Relaxed structures: P-3m1 Ag2F(01-11) on Pm-3m TmIn3(110)

3 cells of Ag2F(01-11) on 2 of TmIn3(110), with [1-101] along [1-11]; the film is strained by +2.8% and +2.2% in the plane and −2.9% along its normal. The learned potential PET-MAD placed the film on the substrate, for up to three pairs of terminations. DFT then relaxed up to 6 Å on each side of the interface, with the rest of the substrate held and the rest of the film rigid, and the same atoms of each slab alone.

The interface (30 Ag, 15 F, 24 In and 8 Tm atoms), relaxed in r2SCAN+rVV10:
77
Lattice="4.5543 6.4407 0 -4.5543 6.4407 0 0 0 36" pbc="T T F"
In -2.281 4.897 6.512
In 2.273 4.897 6.512
In -2.279 7.983 6.507
In 2.275 7.983 6.507
In -0.005 6.441 7.909
In 4.549 6.441 7.909
Tm -0.001 3.218 8.198
Tm -0.001 9.659 8.198
In -2.277 4.873 9.735
In 2.277 4.873 9.735
In -2.28 8.012 9.736
In 2.275 8.012 9.736
Tm 0 0 11.405
In 0 3.22 11.405
Tm 0 6.441 11.405
In 0 9.661 11.405
In 2.278 4.87 13.047
In -2.277 7.988 13.041
In 2.278 8.021 13.042
In -2.276 4.89 13.054
Tm 0.008 3.22 14.561
Tm -0.005 9.662 14.562
In -4.52 6.434 14.7
In -0.032 6.437 14.697
In 2.279 4.742 16.181
In 2.281 8.133 16.151
In -2.27 4.89 16.448
In -2.281 7.997 16.373
In -0.017 3.223 17.774
In 0.036 9.658 17.769
Tm 0.313 6.452 17.989
Tm 4.232 6.457 18.006
F 2.273 6.495 19.06
Ag -2.228 8.442 19.212
Ag -2.289 4.364 19.409
F -0.511 6.412 19.883
F -4.006 6.482 19.878
Ag 0.977 4.272 20.21
Ag -0.796 10.699 20.234
Ag -0.786 2.203 20.314
Ag 0.88 8.565 20.3
Ag -3.735 5.483 22.326
Ag -0.715 5.457 22.319
F 0.836 7.396 22.294
F 3.803 7.427 22.293
F -2.229 7.482 22.288
Ag 2.343 5.434 22.387
Ag 2.309 9.606 22.524
Ag 0.84 3.006 22.589
Ag -0.735 9.437 22.597
Ag -2.228 6.547 24.634
Ag 0.808 6.547 24.634
Ag 3.844 6.547 24.634
F 0.806 2.12 24.716
F -0.712 8.561 24.716
F 2.324 8.561 24.716
Ag -0.711 4.138 24.802
Ag 2.325 4.138 24.802
Ag 0.807 10.579 24.802
Ag 0.802 1.268 26.914
Ag -0.716 7.709 26.914
Ag 2.32 7.709 26.914
F -0.71 3.307 26.974
F 2.326 3.307 26.974
F 0.808 9.747 26.974
Ag -2.229 5.258 27.094
Ag 0.807 5.258 27.094
Ag -0.711 11.699 27.094
Ag -0.714 2.355 29.207
Ag -2.232 8.796 29.207
Ag 0.805 8.796 29.207
Ag -3.745 6.338 29.33
Ag -0.709 6.338 29.33
Ag 2.327 6.338 29.33
F -2.232 4.354 29.413
F 0.804 4.354 29.413
F -0.714 10.794 29.413

The strained slab of P-3m1 Ag2F(01-11) alone (30 Ag and 15 F atoms), relaxed in r2SCAN+rVV10:
45
Lattice="4.5543 6.4407 0 -4.5543 6.4407 0 0 0 22.4" pbc="T T F"
F -3.727 6.336 6.549
F -0.693 6.336 6.548
F 2.344 6.336 6.547
Ag -2.227 4.32 6.592
Ag 0.807 4.321 6.591
Ag -0.708 10.762 6.591
Ag -0.71 1.87 6.731
Ag -2.229 8.313 6.73
Ag 0.807 8.311 6.731
Ag -3.741 5.418 8.82
Ag -0.706 5.419 8.82
Ag 2.331 5.419 8.819
Ag 0.813 2.995 8.998
F -2.219 7.39 8.961
F 0.816 7.39 8.962
F 3.854 7.389 8.961
Ag -0.706 9.435 8.998
Ag 2.331 9.434 8.998
Ag -2.225 6.542 11.12
Ag 0.811 6.542 11.12
Ag 3.847 6.542 11.12
F 0.81 2.115 11.202
F -0.708 8.556 11.202
F 2.328 8.556 11.202
Ag -0.707 4.133 11.288
Ag 2.329 4.133 11.288
Ag 0.811 10.573 11.288
Ag 0.805 1.262 13.4
Ag -0.713 7.703 13.4
Ag 2.324 7.703 13.4
F -0.707 3.301 13.46
F 2.33 3.301 13.46
F 0.811 9.742 13.46
Ag -2.225 5.253 13.58
Ag 0.811 5.253 13.58
Ag -0.707 11.693 13.58
Ag -0.71 2.349 15.693
Ag -2.228 8.79 15.693
Ag 0.808 8.79 15.693
Ag -3.742 6.332 15.816
Ag -0.706 6.332 15.816
Ag 2.33 6.332 15.816
F -2.229 4.348 15.899
F 0.807 4.348 15.899
F -0.711 10.789 15.899

The interface (30 Ag, 15 F, 24 In and 8 Tm atoms), relaxed in r2SCAN+rVV10:
77
Lattice="4.5543 6.4407 0 -4.5543 6.4407 0 0 0 36" pbc="T T F"
In -0.002 3.222 6.532
In -0.002 9.663 6.532
Tm -0.002 6.441 6.75
Tm 4.552 6.441 6.75
In -2.279 4.777 8.133
In 2.275 4.777 8.133
In -2.28 8.109 8.127
In 2.274 8.109 8.127
In -0.001 0 9.883
Tm 0.002 3.219 9.919
In -0.001 6.441 9.883
Tm 0.002 9.66 9.919
In -2.277 4.83 11.489
In 2.277 4.83 11.489
In -2.277 8.051 11.489
In 2.277 8.051 11.489
Tm 0.003 0.011 13.146
In -0.001 3.223 13.079
Tm 0 6.451 13.146
In 0.004 9.663 13.079
In -2.274 4.842 14.7
In 2.28 4.858 14.72
In -2.274 8.009 14.746
In 2.28 8.026 14.743
Tm 0.034 3.223 16.25
Tm -0.027 9.664 16.251
In 0.015 6.408 16.548
In -0.005 12.849 16.545
In -2.272 4.723 17.891
In -2.272 7.988 17.935
In 2.285 8.094 17.929
In 2.286 4.841 18.131
Ag 0.557 9.318 19.848
Ag -0.543 2.876 19.857
F 0.872 5.101 19.864
F -0.854 11.546 19.867
F -2.265 4.886 20.091
Ag -3.766 6.899 20.161
Ag -0.769 6.9 20.161
Ag -2.269 9.281 20.3
Ag 2.284 7.113 20.443
Ag -2.266 3.974 22.32
Ag 0.754 4.061 22.33
Ag -0.735 10.503 22.328
F -3.818 6.01 22.388
F -0.714 6.011 22.388
F 2.287 6.014 22.431
Ag -0.67 1.684 22.52
Ag 0.689 8.127 22.519
Ag -2.267 8.039 22.622
Ag -0.749 5.159 24.64
Ag 2.288 5.159 24.64
Ag 0.769 11.6 24.64
F -2.268 7.173 24.722
F 0.768 7.173 24.722
F 3.804 7.173 24.722
Ag 0.769 2.75 24.808
Ag -0.749 9.19 24.808
Ag 2.287 9.19 24.808
Ag -2.272 6.32 26.92
Ag 0.764 6.32 26.92
Ag 3.8 6.32 26.92
F 0.77 1.918 26.98
F -0.748 8.359 26.98
F 2.288 8.359 26.98
Ag -0.749 3.87 27.1
Ag 2.287 3.87 27.1
Ag 0.769 10.31 27.1
Ag -3.788 7.407 29.213
Ag -0.752 7.407 29.213
Ag 2.284 7.407 29.213
Ag -2.266 4.949 29.336
Ag 0.771 4.949 29.336
Ag -0.748 11.39 29.336
F -0.753 2.965 29.419
F -2.271 9.406 29.419
F 0.765 9.406 29.419
